Relaxed surfaces of HgSiCa (F-43m)

Miller indices refer to the conventional cell with roughly a = 6.8 Å. A slab's termination, or an adsorbate's site, needn't be the most stable one. Unless it was free, the lattice is the bulk crystal's, which may come from another functional.

A (100) slab (10 Ca, 10 Hg and 10 Si atoms), relaxed in r2SCAN:
30
Lattice="6.6357 0 0 0 6.6357 0 0 0 31.6093" pbc="T T F"
Hg 4.977 1.659 8.71
Ca 2.909 3.726 9.016
Ca 0.409 6.228 9.016
Si 0.031 3.349 9.242
Si 3.287 6.605 9.242
Hg 1.659 1.659 10.814
Hg 4.977 4.977 10.812
Ca 3.337 0.017 12.494
Si 3.296 3.338 12.474
Ca 6.617 3.3 12.494
Si 0.021 6.616 12.474
Hg 1.659 4.977 14.112
Hg 4.977 1.659 14.17
Ca 0.025 0 15.805
Si 3.312 0 15.805
Si 0.006 3.318 15.805
Ca 3.293 3.318 15.805
Hg 4.977 4.977 17.439
Hg 1.659 1.659 17.497
Si 0.021 0.02 19.136
Si 3.296 3.298 19.136
Ca 6.617 3.335 19.116
Ca 3.337 6.618 19.116
Hg 4.977 1.659 20.798
Hg 1.659 4.977 20.796
Si 3.287 0.031 22.368
Si 0.031 3.287 22.368
Ca 0.409 0.408 22.593
Ca 2.909 2.91 22.593
Hg 4.977 4.977 22.899

A (100) slab (10 Ca, 10 Hg and 10 Si atoms), relaxed in r2SCAN with the first 12 atoms held:
30
Lattice="4.6922 0 0 0 9.3843 0 0 0 29.9504" pbc="T T F"
Ca 0 0 12.487
Si 2.346 2.346 12.487
Ca 0 4.692 12.487
Si 2.346 7.038 12.487
Hg 0 2.346 14.146
Hg 0 7.038 14.146
Si 0 0 15.805
Ca 2.346 2.346 15.805
Si 0 4.692 15.805
Ca 2.346 7.038 15.805
Hg 2.346 0 17.464
Hg 2.346 4.692 17.464
Hg 0 1.543 5.931
Ca 2.346 2.512 7.969
Hg 0.002 8.69 8.308
Si 0 4.012 9.253
Ca 2.348 6.798 9.274
Si 0 1.561 9.593
Hg 2.346 0.441 10.605
Hg 2.346 4.201 10.691
Si 2.346 2.349 19.11
Ca 0 4.694 19.131
Si 2.346 7.042 19.116
Ca 0 9.38 19.129
Hg 0 2.344 20.84
Hg 0 7.038 20.843
Si 0 0.002 22.329
Si 0 4.693 22.329
Ca 2.346 2.352 22.667
Ca 2.346 7.034 22.668

A (110) slab (7 Ca, 7 Hg and 7 Si atoms), relaxed in r2SCAN:
21
Lattice="4.6922 0 0 0 6.6357 0 0 0 29.0965" pbc="T T F"
Hg 2.346 0.745 6.791
Si 0 0.067 7.459
Ca 0 3.424 7.842
Ca 2.346 6.078 9.644
Hg 0 1.265 9.926
Si 2.346 2.989 9.9
Ca 0 3.029 12.203
Hg 2.346 4.705 12.191
Si 0 6.324 12.189
Hg 0 1.373 14.548
Si 2.346 3.054 14.548
Ca 2.346 6.349 14.548
Ca 0 3.029 16.893
Hg 2.346 4.705 16.906
Si 0 6.324 16.907
Hg 0 1.265 19.17
Si 2.346 2.989 19.196
Ca 2.346 6.078 19.453
Ca 0 3.424 21.255
Si 0 0.067 21.638
Hg 2.346 0.745 22.305

A (210) slab (20 Ca, 20 Hg and 20 Si atoms), relaxed in r2SCAN with the first 26 atoms held:
60
Lattice="8.1271 0 0 -2.709 12.1151 0 0 0 29.8579" pbc="T T F"
Hg 5.418 3.029 11.961
Hg 0 9.086 11.961
Ca 2.709 2.423 12.703
Si 4.064 5.452 12.703
Ca 5.418 8.481 12.703
Si -1.355 11.509 12.703
Hg 1.355 4.846 13.445
Hg 4.064 10.904 13.445
Si 5.418 1.212 14.187
Ca 6.773 4.24 14.187
Si 0 7.269 14.187
Ca 1.355 10.298 14.187
Hg 2.709 0.606 14.929
Hg 5.418 6.663 14.929
Ca 0 0 15.671
Si 1.355 3.029 15.671
Ca 2.709 6.058 15.671
Si 4.064 9.086 15.671
Hg 6.773 2.423 16.413
Hg 1.355 8.481 16.413
Ca 4.064 1.817 17.155
Si 5.418 4.846 17.155
Ca -1.355 7.875 17.155
Si 0 10.904 17.155
Hg 2.709 4.24 17.897
Hg 5.418 10.298 17.897
Si 0.107 0.925 7.866
Hg 0.645 7.797 8.338
Hg 5.796 1.306 8.386
Si 2.62 6.254 8.447
Ca 3.737 8.906 8.51
Ca 1.49 3.52 8.588
Hg -2.104 10.752 8.554
Ca 5.093 4.931 9.58
Si -1.434 8.488 9.601
Si 3.896 2.096 9.843
Ca 0.602 11.202 9.957
Hg 1.18 1.166 10.493
Hg 3.38 7.126 10.896
Ca 0.442 6.309 10.996
Ca 6.569 0.432 11.142
Si -0.136 3.494 11.242
Si 2.713 9.651 11.341
Si 6.744 0.517 18.54
Si 1.384 6.511 18.596
Ca 0.072 3.178 18.751
Ca 2.854 9.094 18.805
Hg -1.182 5.761 19.188
Hg 1.538 11.754 19.213
Ca 1.254 0.015 19.928
Si 2.959 2.511 20.007
Si 5.87 8.573 20.159
Ca 4.224 5.307 20.326
Ca 5.57 1.646 21.212
Hg -0.199 9.636 21.26
Hg 1.2 3.586 21.495
Si 6.903 4.339 21.544
Ca 0.417 6.741 21.504
Hg 3.927 9.492 21.539
Si 1.835 10.904 21.802

A (111) slab (12 Ca, 12 Hg and 12 Si atoms), relaxed in r2SCAN with the first 15 atoms held:
36
Lattice="4.6922 0 0 2.3461 12.1906 0 0 0 30.3446" pbc="T T F"
Si 2.346 1.355 13.257
Si 4.692 5.418 13.257
Si 2.346 9.482 13.257
Hg 0 0 14.214
Hg 2.346 4.064 14.214
Hg 4.692 8.127 14.214
Ca 4.692 2.709 15.172
Ca 2.346 6.773 15.172
Ca 4.692 10.836 15.172
Si 0 0 17.088
Si 2.346 4.064 17.088
Si 4.692 8.127 17.088
Hg 4.692 2.709 18.046
Hg 2.346 6.773 18.046
Hg 4.692 10.836 18.046
Ca 2.346 1.328 7.74
Ca 4.692 5.201 7.882
Hg 2.346 9.414 9.178
Si 4.692 10.922 9.151
Si 2.346 6.703 9.295
Si 4.692 2.577 9.411
Hg 2.346 1.227 10.612
Hg 4.692 5.837 10.687
Ca 2.346 4.085 11.233
Ca 4.692 8.713 11.23
Ca 2.346 11.754 11.216
Ca 2.346 1.373 19.299
Ca 2.346 9.49 19.319
Ca 4.692 5.389 19.363
Si 4.692 2.639 20.779
Si 2.346 6.828 20.815
Si 4.692 10.818 20.823
Hg 4.692 8.133 21.076
Hg 2.346 12.167 21.086
Ca 2.346 4.005 22.026
Hg 2.346 1.137 23.339
